Relaxed structures: Ia-3 Lu2O3(110) on Fm-3m Rb2PtCl6(110)

2 cells of Lu2O3(110) on 2 of Rb2PtCl6(110), with [001] along [001]; the film is strained by −3.9% and −3.9% in the plane and +3.9% along its normal. The learned potential PET-MAD placed the film on the substrate, for up to three pairs of terminations. DFT then relaxed up to 6 Å on each side of the interface, with the rest of the substrate held and the rest of the film rigid, and the same atoms of each slab alone.

The interface (72 Cl, 80 Lu, 120 O, 12 Pt and 24 Rb atoms), relaxed in r2SCAN+rVV10:
308
Lattice="0 9.8356 0 -13.9097 0 0 0 0 53.76" pbc="T T F"
Cl -12.101 4.913 6.921
Cl -8.768 4.918 6.915
Cl -5.146 4.913 6.921
Cl -1.813 4.918 6.915
Cl -10.43 2.581 8.546
Cl -3.475 2.581 8.546
Pt -10.432 4.92 8.541
Pt -3.477 4.92 8.541
Cl -10.435 7.259 8.54
Cl -3.48 7.259 8.54
Rb -13.908 2.614 8.648
Rb -6.953 2.614 8.648
Rb -6.954 7.222 8.65
Rb 0.001 7.222 8.65
Cl -12.069 4.918 10.223
Cl -8.793 4.92 10.219
Cl -5.114 4.918 10.223
Cl -1.838 4.92 10.219
Cl -12.273 0 10.333
Cl -5.318 0 10.333
Cl -8.592 9.834 10.336
Cl -1.637 9.834 10.336
Pt -6.955 0.002 12.006
Pt 0 0.002 12.006
Cl -6.955 2.335 12.022
Cl 0 2.335 12.022
Rb -10.432 2.467 12.024
Rb -3.477 2.467 12.024
Rb -10.431 7.368 12.022
Rb -3.476 7.368 12.022
Cl -6.954 7.504 12.024
Cl 0.001 7.504 12.024
Cl -12.26 0 13.662
Cl -8.604 0 13.662
Cl -5.305 0 13.662
Cl -1.65 0 13.662
Cl -12.082 4.918 13.84
Cl -8.783 4.918 13.84
Cl -5.127 4.918 13.84
Cl -1.828 4.918 13.84
Rb -6.955 2.459 15.489
Rb 0 2.459 15.489
Cl -10.432 2.585 15.489
Cl -3.477 2.585 15.489
Pt -10.432 4.918 15.489
Pt -3.477 4.918 15.489
Cl -10.432 7.251 15.489
Cl -3.477 7.251 15.489
Rb -6.955 7.377 15.489
Rb 0 7.377 15.489
Cl -12.082 4.918 17.139
Cl -8.783 4.918 17.139
Cl -5.127 4.918 17.139
Cl -1.828 4.918 17.139
Cl -12.26 0 17.317
Cl -8.604 0 17.317
Cl -5.305 0 17.317
Cl -1.65 0 17.317
Pt -6.955 0 18.967
Pt 0 0 18.967
Cl -6.955 2.333 18.967
Cl 0 2.333 18.967
Rb -10.432 2.459 18.967
Rb -3.477 2.459 18.967
Rb -10.432 7.377 18.967
Rb -3.477 7.377 18.967
Cl -6.955 7.503 18.967
Cl 0 7.503 18.967
Cl -12.26 0 20.616
Cl -8.604 0 20.616
Cl -5.305 0 20.616
Cl -1.65 0 20.616
Cl -12.082 4.918 20.795
Cl -8.783 4.918 20.795
Cl -5.127 4.918 20.795
Cl -1.828 4.918 20.795
Rb -0.012 2.412 22.398
Rb -6.957 2.456 22.437
Cl -10.448 2.569 22.406
Cl -3.458 2.578 22.45
Rb -0.003 7.346 22.424
Pt -10.43 4.905 22.451
Pt -3.481 4.912 22.454
Cl -10.409 7.234 22.471
Cl -3.512 7.243 22.45
Rb -6.955 7.394 22.452
Cl -12.08 4.912 24.117
Cl -8.782 4.867 24.119
Cl -5.132 4.879 24.122
Cl -1.835 4.939 24.123
Cl -12.28 9.655 24.246
Cl -8.611 0.02 24.341
Cl -1.683 9.633 24.264
Cl -5.345 0.148 24.396
Rb -10.501 2.277 25.688
Cl -0.03 2.305 25.709
Rb -3.437 2.372 25.853
Rb -3.518 7.398 25.87
Cl -6.91 7.495 25.878
Pt -0.008 9.817 25.932
Rb -10.384 7.337 25.958
Pt -7.013 9.809 26.06
Cl -7.114 2.328 26.342
Cl -13.907 7.502 26.343
Cl -12.164 0.182 27.437
Cl -1.758 0.13 27.486
Cl -8.747 9.666 27.617
Cl -5.309 9.816 27.669
O -3.464 1.443 29.437
O -0.254 2.135 29.432
Lu -8.429 2.985 29.354
O -6.717 4.192 29.387
O -10.391 6.356 29.351
O -7.151 7.026 29.384
Lu -1.46 7.943 29.398
O -10.319 2.087 29.484
O -3.351 7.011 29.463
Lu -5.258 2.659 29.641
Lu -12.182 7.586 29.637
Lu -5.277 7.767 29.639
Lu -12.253 2.768 29.677
O -0.139 6.405 29.721
O -13.637 9.067 29.708
O -3.82 4.16 29.754
O -10.737 9.084 29.778
O -7.135 1.556 29.859
Lu -2.045 3.008 29.938
Lu -8.951 7.93 29.855
Lu -7.143 5.488 31.005
Lu -0.227 0.594 31.136
O -8.843 4 31.149
O -12.169 4.263 31.073
O -5.235 9.196 31.11
O -1.949 8.933 31.202
Lu -10.392 0.644 31.297
Lu -10.435 5.499 31.347
Lu -3.466 5.573 31.267
Lu -3.522 0.589 31.427
O -12.312 1.632 31.435
O -1.609 4.544 31.372
O -5.362 6.554 31.408
O -8.549 9.432 31.365
Lu -6.803 0.672 31.748
O -5.086 2.096 31.682
Lu -13.742 5.586 31.693
O -8.764 6.779 31.694
O -12.012 6.982 31.666
O -1.864 1.891 31.755
Lu -11.968 3.086 33.026
Lu -5.038 7.976 33.018
O -10.132 1.923 33.146
O -3.724 4.239 33.089
O -6.864 4.706 33.108
O -3.191 6.827 33.142
O -10.674 9.151 33.086
O -13.828 9.608 33.141
Lu -1.789 3.398 33.293
Lu -8.698 3.48 33.274
Lu -8.742 8.279 33.269
Lu -1.763 8.369 33.297
O -7.282 1.927 33.434
O -13.718 4.18 33.444
O -10.557 4.67 33.404
O -0.319 6.832 33.402
O -3.629 9.56 33.441
Lu -12.385 8.019 33.543
O -6.778 9.082 33.465
Lu -5.435 3.119 33.556
O -1.74 1.891 34.825
O -8.695 6.809 34.825
Lu -10.638 0.692 34.871
O -12.343 2.126 34.912
Lu -3.683 5.61 34.871
O -5.388 7.044 34.912
Lu -6.974 0.628 35.149
Lu -0.02 0.63 35.147
O -5.08 1.623 35.089
Lu -6.975 5.548 35.147
Lu -0.019 5.546 35.149
O -12.035 6.541 35.089
O -1.916 4.554 35.211
O -8.871 9.472 35.211
Lu -3.311 0.566 35.425
O -8.56 4.049 35.383
Lu -10.266 5.484 35.425
O -1.605 8.967 35.383
O -5.259 4.285 35.469
O -12.214 9.203 35.469
Lu -1.565 3.091 36.751
Lu -8.52 8.008 36.751
O -10.334 1.496 36.889
O -7.188 1.971 36.873
O -13.612 4.258 36.901
O -3.379 6.413 36.889
O -0.233 6.889 36.873
O -6.657 9.175 36.901
Lu -12.192 2.7 37.026
Lu -5.24 2.813 37.03
Lu -5.237 7.618 37.026
Lu -12.195 7.731 37.03
O -0.141 1.5 37.167
O -3.291 1.974 37.184
O -10.771 4.264 37.153
O -7.096 6.418 37.167
O -10.246 6.891 37.184
O -3.816 9.182 37.153
Lu -8.91 3.087 37.304
Lu -1.955 8.005 37.304
Lu -7.155 0.562 38.631
O -5.217 4.292 38.584
Lu -0.2 5.479 38.631
O -12.171 9.21 38.584
O -1.9 4.048 38.675
O -8.855 8.965 38.675
O -8.559 4.546 38.847
O -1.604 9.464 38.847
Lu -10.449 0.627 38.908
Lu -3.497 0.632 38.908
Lu -10.452 5.55 38.908
Lu -3.495 5.545 38.908
O -5.392 1.632 38.971
O -12.346 6.55 38.971
O -12.045 2.125 39.14
O -5.09 7.043 39.14
Lu -13.746 0.697 39.184
O -8.732 1.884 39.231
Lu -6.792 5.615 39.184
O -1.777 6.802 39.231
Lu -5.037 3.092 40.511
Lu -11.992 8.009 40.511
O -10.657 4.202 40.631
O -13.808 4.673 40.648
O -3.702 9.12 40.631
O -6.853 9.591 40.648
O -3.18 1.912 40.664
O -10.135 6.83 40.664
Lu -8.708 3.366 40.786
Lu -1.756 3.475 40.788
Lu -1.753 8.284 40.786
Lu -8.711 8.392 40.788
O -0.337 1.915 40.916
O -6.759 4.204 40.944
O -3.616 4.683 40.927
O -7.292 6.833 40.916
O -13.714 9.122 40.944
O -10.571 9.601 40.927
Lu -12.383 3.083 41.064
Lu -5.428 8.001 41.064
O -8.695 1.872 42.329
O -1.74 6.79 42.329
Lu -3.685 0.704 42.422
O -5.373 2.143 42.449
Lu -10.639 5.622 42.422
O -12.327 7.061 42.449
O -12.041 1.616 42.619
O -5.086 6.534 42.619
Lu -6.97 0.615 42.668
Lu -0.032 0.655 42.684
O -8.87 4.549 42.731
Lu -0.015 5.533 42.668
Lu -6.987 5.573 42.684
O -1.915 9.466 42.731
Lu -10.255 0.548 42.935
O -1.603 4.017 42.945
Lu -3.3 5.466 42.935
O -8.558 8.935 42.945
O -12.207 4.269 43.029
O -5.252 9.187 43.029
Lu -8.505 3.123 44.294
Lu -1.55 8.04 44.294
O -6.651 4.267 44.401
O -13.606 9.185 44.401
O -3.364 1.507 44.454
O -0.246 1.969 44.469
O -10.319 6.425 44.454
O -7.201 6.887 44.469
Lu -5.208 2.736 44.606
Lu -12.163 7.654 44.606
O -7.083 1.482 44.685
O -10.255 1.994 44.681
Lu -12.223 2.814 44.662
O -0.129 6.399 44.685
O -3.3 6.912 44.681
Lu -5.268 7.732 44.662
O -3.75 4.289 44.753
O -10.705 9.207 44.753
Lu -1.909 3.133 45.084
Lu -8.864 8.05 45.084
O -12.221 4.306 46.148
O -5.266 9.223 46.148
Lu -0.26 0.573 46.162
O -8.869 4.014 46.188
Lu -7.215 5.491 46.162
O -1.915 8.932 46.188
Lu -10.427 0.736 46.306
Lu -3.472 5.654 46.306
Lu -3.468 0.617 46.391
Lu -10.422 5.535 46.391
Lu -6.713 0.731 46.593
O -12.324 1.397 46.599
O -1.632 4.718 46.634
Lu -13.667 5.649 46.593
O -5.369 6.315 46.599
O -8.587 9.636 46.634
O -5.12 2.135 46.677
O -12.075 7.052 46.677
O -1.801 1.827 46.769
O -8.756 6.745 46.769

The strained slab of Ia-3 Lu2O3(110) alone (80 Lu and 120 O atoms), relaxed in r2SCAN+rVV10:
200
Lattice="0 9.8356 0 -13.9097 0 0 0 0 30.72" pbc="T T F"
O -0.222 2.156 6.701
O -7.177 7.074 6.701
O -3.474 1.419 6.776
Lu -8.448 2.973 6.757
O -6.743 4.179 6.752
O -10.429 6.336 6.776
Lu -1.493 7.89 6.757
O -13.698 9.097 6.752
O -10.316 2.064 6.893
O -3.362 6.982 6.893
Lu -5.235 2.668 6.976
Lu -12.23 2.801 7.023
Lu -12.189 7.586 6.976
Lu -5.276 7.719 7.023
O -7.109 1.489 7.084
O -3.82 4.151 7.133
O -0.154 6.407 7.084
O -10.775 9.069 7.133
Lu -2.05 2.988 7.223
Lu -9.004 7.906 7.223
Lu -0.211 0.563 8.353
O -12.179 4.268 8.443
Lu -7.166 5.481 8.353
O -5.224 9.186 8.443
O -8.856 4.002 8.525
O -1.901 8.92 8.525
Lu -10.422 0.622 8.635
Lu -3.468 5.54 8.635
Lu -3.507 0.591 8.741
O -1.609 4.517 8.701
Lu -10.462 5.509 8.741
O -8.564 9.435 8.701
O -12.339 1.627 8.758
O -5.384 6.545 8.758
O -1.818 1.865 9.046
O -5.096 2.08 9.014
O -8.773 6.782 9.046
O -12.05 6.998 9.014
Lu -6.805 0.659 9.051
Lu -13.76 5.577 9.051
Lu -11.985 3.063 10.366
O -3.72 4.215 10.441
O -6.869 4.694 10.446
Lu -5.03 7.981 10.366
O -10.675 9.133 10.441
O -13.824 9.611 10.446
O -10.146 1.909 10.487
O -3.191 6.827 10.487
Lu -1.784 3.366 10.617
Lu -8.709 3.458 10.631
Lu -8.739 8.284 10.617
Lu -1.754 8.376 10.631
O -7.286 1.909 10.755
O -13.728 4.17 10.789
O -10.574 4.644 10.77
O -0.331 6.827 10.755
O -6.773 9.088 10.789
O -3.619 9.562 10.77
Lu -5.441 3.104 10.892
Lu -12.396 8.021 10.892
Lu -10.64 0.684 12.211
O -1.742 1.883 12.165
Lu -3.686 5.602 12.211
O -8.697 6.8 12.165
O -12.345 2.118 12.252
O -5.39 7.035 12.252
O -5.083 1.614 12.43
O -12.038 6.532 12.43
Lu -6.976 0.619 12.489
Lu -0.022 0.622 12.487
Lu -6.977 5.54 12.487
Lu -0.021 5.537 12.489
O -1.918 4.545 12.551
O -8.873 9.463 12.551
O -8.562 4.041 12.723
O -1.607 8.959 12.723
Lu -3.313 0.557 12.766
O -5.261 4.276 12.81
Lu -10.268 5.475 12.766
O -12.216 9.194 12.81
Lu -1.567 3.082 14.091
Lu -8.522 8 14.091
O -10.336 1.487 14.23
O -7.191 1.962 14.213
O -13.615 4.249 14.242
O -3.382 6.405 14.23
O -0.236 6.88 14.213
O -6.66 9.167 14.242
Lu -12.195 2.691 14.367
Lu -5.243 2.804 14.37
Lu -5.24 7.609 14.367
Lu -12.197 7.722 14.37
O -0.143 1.491 14.508
O -3.293 1.965 14.525
O -10.773 4.255 14.493
O -7.098 6.409 14.508
O -10.248 6.883 14.525
O -3.818 9.173 14.493
Lu -8.912 3.079 14.645
Lu -1.958 7.997 14.645
O -5.219 4.283 15.924
O -12.174 9.201 15.924
Lu -7.157 0.553 15.972
O -1.902 4.039 16.016
Lu -0.203 5.471 15.972
O -8.857 8.957 16.016
Lu -10.452 0.619 16.248
Lu -3.499 0.624 16.248
O -8.561 4.538 16.188
Lu -10.454 5.541 16.248
Lu -3.497 5.537 16.248
O -1.607 9.455 16.188
O -5.394 1.624 16.311
O -12.349 6.541 16.311
Lu -13.749 0.689 16.524
O -12.048 2.117 16.48
Lu -6.794 5.607 16.524
O -5.093 7.035 16.48
O -8.734 1.876 16.572
O -1.779 6.793 16.572
Lu -5.039 3.083 17.852
Lu -11.994 8.001 17.852
O -3.183 1.904 18.005
O -10.659 4.193 17.971
O -13.81 4.665 17.988
O -10.137 6.822 18.005
O -3.704 9.111 17.971
O -6.855 9.582 17.988
Lu -8.71 3.357 18.127
Lu -1.758 3.466 18.129
Lu -1.755 8.275 18.127
Lu -8.713 8.384 18.129
O -0.339 1.907 18.256
O -6.761 4.196 18.285
O -3.618 4.674 18.268
O -7.294 6.824 18.256
O -13.716 9.113 18.285
O -10.573 9.592 18.268
Lu -12.385 3.074 18.405
Lu -5.431 7.992 18.405
O -8.697 1.863 19.669
O -1.742 6.781 19.669
Lu -3.687 0.696 19.762
O -5.375 2.135 19.79
Lu -10.642 5.614 19.762
O -12.33 7.053 19.79
Lu -6.972 0.606 20.008
Lu -0.034 0.647 20.025
O -12.043 1.607 19.959
Lu -0.017 5.524 20.008
Lu -6.989 5.564 20.025
O -5.089 6.525 19.959
O -8.872 4.54 20.072
O -1.917 9.458 20.072
Lu -10.257 0.54 20.275
O -1.605 4.008 20.286
Lu -3.302 5.457 20.275
O -8.56 8.926 20.286
O -12.209 4.26 20.37
O -5.254 9.178 20.37
Lu -8.507 3.114 21.634
Lu -1.552 8.032 21.634
O -6.654 4.259 21.742
O -13.609 9.177 21.742
O -3.367 1.498 21.794
O -0.248 1.96 21.809
O -10.321 6.416 21.794
O -7.203 6.878 21.809
Lu -5.211 2.728 21.946
Lu -12.165 7.646 21.946
O -7.086 1.473 22.026
O -10.257 1.986 22.022
Lu -12.225 2.805 22.003
O -0.131 6.391 22.026
O -3.302 6.904 22.022
Lu -5.271 7.723 22.003
O -3.752 4.28 22.093
O -10.707 9.198 22.093
Lu -1.912 3.124 22.425
Lu -8.866 8.042 22.425
Lu -0.262 0.564 23.502
O -8.872 4.006 23.529
O -12.223 4.297 23.489
Lu -7.217 5.482 23.502
O -1.917 8.924 23.529
O -5.268 9.215 23.489
Lu -10.429 0.728 23.647
Lu -3.474 5.645 23.647
Lu -3.47 0.609 23.731
Lu -10.425 5.527 23.731
Lu -6.715 0.723 23.933
O -12.326 1.389 23.939
Lu -13.67 5.641 23.933
O -5.372 6.307 23.939
O -5.122 2.126 24.018
O -1.635 4.709 23.975
O -12.077 7.044 24.018
O -8.589 9.627 23.975
O -1.803 1.819 24.109
O -8.758 6.737 24.109

The interface (72 Cl, 80 Lu, 120 O, 12 Pt and 24 Rb atoms), relaxed in r2SCAN+rVV10:
308
Lattice="0 9.8356 0 -13.9097 0 0 0 0 53.76" pbc="T T F"
Cl -12.101 4.913 6.98
Cl -8.768 4.918 6.974
Cl -5.146 4.913 6.98
Cl -1.813 4.918 6.974
Cl -10.43 2.581 8.606
Cl -3.475 2.581 8.606
Pt -10.432 4.92 8.6
Pt -3.477 4.92 8.6
Cl -10.435 7.259 8.599
Cl -3.48 7.259 8.599
Rb -13.908 2.614 8.707
Rb -6.953 2.614 8.707
Rb -6.954 7.222 8.709
Rb 0.001 7.222 8.709
Cl -12.069 4.918 10.283
Cl -8.793 4.92 10.279
Cl -5.114 4.918 10.283
Cl -1.838 4.92 10.279
Cl -12.273 0 10.393
Cl -5.318 0 10.393
Cl -8.592 9.834 10.395
Cl -1.637 9.834 10.395
Pt -6.955 0.002 12.066
Pt 0 0.002 12.066
Cl -6.955 2.335 12.081
Cl 0 2.335 12.081
Rb -10.432 2.467 12.083
Rb -3.477 2.467 12.083
Rb -10.431 7.368 12.081
Rb -3.476 7.368 12.081
Cl -6.954 7.504 12.084
Cl 0.001 7.504 12.084
Cl -12.26 0 13.721
Cl -8.604 0 13.721
Cl -5.305 0 13.721
Cl -1.65 0 13.721
Cl -12.082 4.918 13.899
Cl -8.783 4.918 13.899
Cl -5.127 4.918 13.899
Cl -1.828 4.918 13.899
Rb -6.955 2.459 15.549
Rb 0 2.459 15.549
Cl -10.432 2.585 15.549
Cl -3.477 2.585 15.549
Pt -10.432 4.918 15.549
Pt -3.477 4.918 15.549
Cl -10.432 7.251 15.549
Cl -3.477 7.251 15.549
Rb -6.955 7.377 15.549
Rb 0 7.377 15.549
Cl -12.082 4.918 17.198
Cl -8.783 4.918 17.198
Cl -5.127 4.918 17.198
Cl -1.828 4.918 17.198
Cl -12.26 0 17.377
Cl -8.604 0 17.377
Cl -5.305 0 17.377
Cl -1.65 0 17.377
Pt -6.955 0 19.026
Pt 0 0 19.026
Cl -6.955 2.333 19.026
Cl 0 2.333 19.026
Rb -10.432 2.459 19.026
Rb -3.477 2.459 19.026
Rb -10.432 7.377 19.026
Rb -3.477 7.377 19.026
Cl -6.955 7.503 19.026
Cl 0 7.503 19.026
Cl -12.26 0 20.676
Cl -8.604 0 20.676
Cl -5.305 0 20.676
Cl -1.65 0 20.676
Cl -12.082 4.918 20.854
Cl -8.783 4.918 20.854
Cl -5.127 4.918 20.854
Cl -1.828 4.918 20.854
Rb -13.878 2.432 22.486
Rb -6.997 2.455 22.516
Cl -10.453 2.601 22.54
Cl -3.465 2.588 22.459
Pt -10.434 4.931 22.505
Pt -3.477 4.924 22.509
Cl -10.418 7.263 22.47
Cl -3.486 7.253 22.525
Rb -13.898 7.372 22.512
Rb -6.96 7.399 22.511
Cl -8.784 4.932 24.161
Cl -5.118 4.914 24.173
Cl -1.836 4.941 24.176
Cl -12.082 4.972 24.165
Cl -8.694 0.041 24.304
Cl -5.37 0.036 24.265
Cl -12.19 9.719 24.409
Cl -1.562 9.735 24.354
Rb -3.48 2.338 25.688
Cl -13.835 2.365 25.828
Rb -10.379 7.413 25.838
Cl -6.988 7.506 25.939
Pt -7.014 0.012 25.957
Pt -13.854 0.057 26.061
Cl -7.01 2.346 26.064
Rb -3.502 7.614 26.089
Rb -10.457 2.65 26.17
Cl -13.847 7.536 26.347
Cl -5.296 0.067 27.514
Cl -1.718 0.32 27.548
Cl -8.696 9.804 27.588
Cl -12.157 0.15 27.679
O -10.42 3.236 29.179
O -10.611 6.223 29.29
O -3.443 8.162 29.273
O -7.142 3.523 29.373
Lu -12.525 7.143 29.401
Lu -5.575 2.12 29.454
O -13.795 2.864 29.524
O -6.844 7.759 29.548
O -0.25 8.431 29.516
O -3.661 1.249 29.576
Lu -8.752 2.027 29.673
Lu -1.744 2.091 29.741
Lu -8.77 7.17 29.706
O -3.382 5.457 29.842
Lu -1.798 6.941 29.76
O -10.304 0.541 29.909
Lu -11.975 1.991 29.891
O -13.893 5.748 29.921
Lu -5.015 6.934 29.946
O -6.987 0.881 30.128
Lu -10.324 4.58 30.884
Lu -3.344 9.47 31.033
O -8.515 5.749 31.211
O -1.508 0.794 31.331
O -5.192 2.949 31.339
O -1.982 3.417 31.324
O -12.108 7.832 31.326
Lu -7.049 4.186 31.414
Lu -0.004 4.218 31.372
O -8.945 8.355 31.36
O -11.955 3.408 31.544
Lu -6.963 9.121 31.452
Lu -0.069 9.081 31.5
O -12.529 0.776 31.623
O -8.909 2.996 31.566
O -5.587 5.693 31.63
O -1.938 7.873 31.644
O -5.007 8.31 31.596
Lu -3.746 4.518 31.723
Lu -10.703 9.446 31.771
O -6.983 0.774 33.028
O -10.625 5.458 33.038
O -0.021 5.688 32.984
O -3.684 0.567 33.064
Lu -1.991 2.007 33.083
Lu -8.947 6.887 33.061
O -10.323 1.063 33.281
Lu -5.284 2.049 33.325
Lu -12.192 2.091 33.326
O -3.364 5.965 33.27
Lu -12.217 6.932 33.322
Lu -5.243 6.976 33.348
O -0.182 3.041 33.374
O -7.146 7.937 33.392
O -6.88 3.56 33.541
Lu -8.553 2.128 33.586
Lu -1.589 7.018 33.617
O -13.798 8.434 33.585
O -3.568 3.306 33.661
O -10.509 8.206 33.667
Lu -13.761 4.514 34.921
Lu -6.806 9.432 34.921
O -12.426 0.707 35.041
O -5.471 5.625 35.041
O -1.667 1.178 35.058
O -11.904 3.335 35.074
O -8.622 6.096 35.058
O -4.949 8.253 35.074
Lu -3.522 4.789 35.196
Lu -10.48 4.897 35.199
Lu -10.477 9.706 35.196
Lu -3.525 9.815 35.199
O -5.385 1.188 35.337
O -9.061 3.338 35.326
O -12.34 6.106 35.337
O -2.106 8.256 35.326
O -8.528 0.709 35.355
O -1.573 5.627 35.355
Lu -7.197 4.506 35.474
Lu -0.242 9.424 35.474
Lu -12.407 2.115 36.8
O -3.509 3.314 36.754
O -0.202 3.549 36.841
Lu -5.452 7.033 36.8
O -10.464 8.232 36.754
O -7.157 8.467 36.841
O -6.849 3.046 37.019
O -13.804 7.963 37.019
O -10.64 1.059 37.141
Lu -8.743 2.051 37.079
Lu -1.789 2.053 37.076
O -3.685 5.976 37.141
Lu -8.744 6.971 37.076
Lu -1.788 6.968 37.079
O -3.374 0.554 37.312
O -10.329 5.472 37.312
O -0.073 0.79 37.399
Lu -5.08 1.989 37.355
O -7.028 5.707 37.399
Lu -12.035 6.906 37.355
Lu -3.334 4.513 38.68
Lu -10.289 9.431 38.68
O -8.426 0.762 38.831
O -12.103 2.918 38.819
O -8.957 3.393 38.802
O -1.472 5.68 38.831
O -5.148 7.836 38.819
O -2.002 8.311 38.802
Lu -0.051 4.123 38.956
Lu -7.009 4.235 38.959
Lu -7.006 9.04 38.956
Lu -0.054 9.153 38.959
O -5.585 0.769 39.082
O -1.91 2.923 39.097
O -5.06 3.396 39.114
O -12.54 5.687 39.082
O -8.865 7.84 39.097
O -12.015 8.314 39.114
Lu -10.679 4.51 39.234
Lu -3.724 9.428 39.234
O -0.031 0.797 40.513
O -6.986 5.715 40.513
O -10.623 0.552 40.605
Lu -8.924 1.984 40.561
O -3.669 5.47 40.605
Lu -1.969 6.902 40.561
O -3.373 1.051 40.777
Lu -12.218 2.05 40.837
Lu -5.266 2.055 40.837
O -10.328 5.969 40.777
Lu -12.221 6.973 40.837
Lu -5.263 6.968 40.837
O -7.16 3.055 40.9
O -0.206 7.973 40.9
Lu -1.606 2.12 41.113
O -13.814 3.548 41.069
Lu -8.56 7.038 41.113
O -6.859 8.466 41.069
O -10.501 3.307 41.16
O -3.546 8.225 41.16
Lu -6.805 4.539 42.465
Lu -13.76 9.457 42.465
O -5.461 0.683 42.554
O -8.606 1.17 42.569
O -4.949 3.344 42.588
O -12.416 5.601 42.554
O -1.651 6.088 42.569
O -11.903 8.262 42.588
Lu -10.458 4.778 42.744
Lu -3.527 4.906 42.719
Lu -3.504 9.695 42.744
Lu -10.482 9.824 42.719
O -1.573 0.734 42.911
O -12.334 1.222 42.913
O -2.099 3.338 42.864
O -8.528 5.652 42.911
O -5.38 6.14 42.913
O -9.054 8.256 42.864
Lu -0.244 4.484 42.988
Lu -7.199 9.402 42.988
Lu -5.42 2.107 44.316
O -10.444 3.277 44.319
Lu -12.375 7.025 44.316
O -3.489 8.195 44.319
O -7.141 3.533 44.36
O -0.186 8.451 44.36
Lu -8.734 2.02 44.633
O -13.81 3.057 44.623
Lu -1.779 6.938 44.633
O -6.855 7.975 44.623
O -3.682 1.011 44.672
O -10.636 5.929 44.672
Lu -1.824 2.058 44.765
Lu -8.779 6.976 44.765
O -10.334 0.472 44.852
O -7.003 0.788 44.913
O -3.379 5.39 44.852
O -0.048 5.706 44.913
Lu -12.044 1.97 45.059
Lu -5.089 6.888 45.059
Lu -10.199 4.399 46.177
Lu -3.244 9.317 46.177
O -1.474 0.654 46.268
O -5.132 2.865 46.32
O -8.428 5.572 46.268
O -12.086 7.783 46.32
Lu -7.001 4.078 46.432
Lu -0.006 4.261 46.377
Lu -0.046 8.995 46.432
Lu -6.961 9.179 46.377
O -8.78 2.81 46.617
O -1.897 3.477 46.559
Lu -3.787 4.368 46.648
O -1.825 7.728 46.617
O -8.852 8.394 46.559
Lu -10.742 9.286 46.648
O -12.443 0.668 46.68
O -12.03 3.573 46.72
O -5.488 5.586 46.68
O -5.075 8.49 46.72
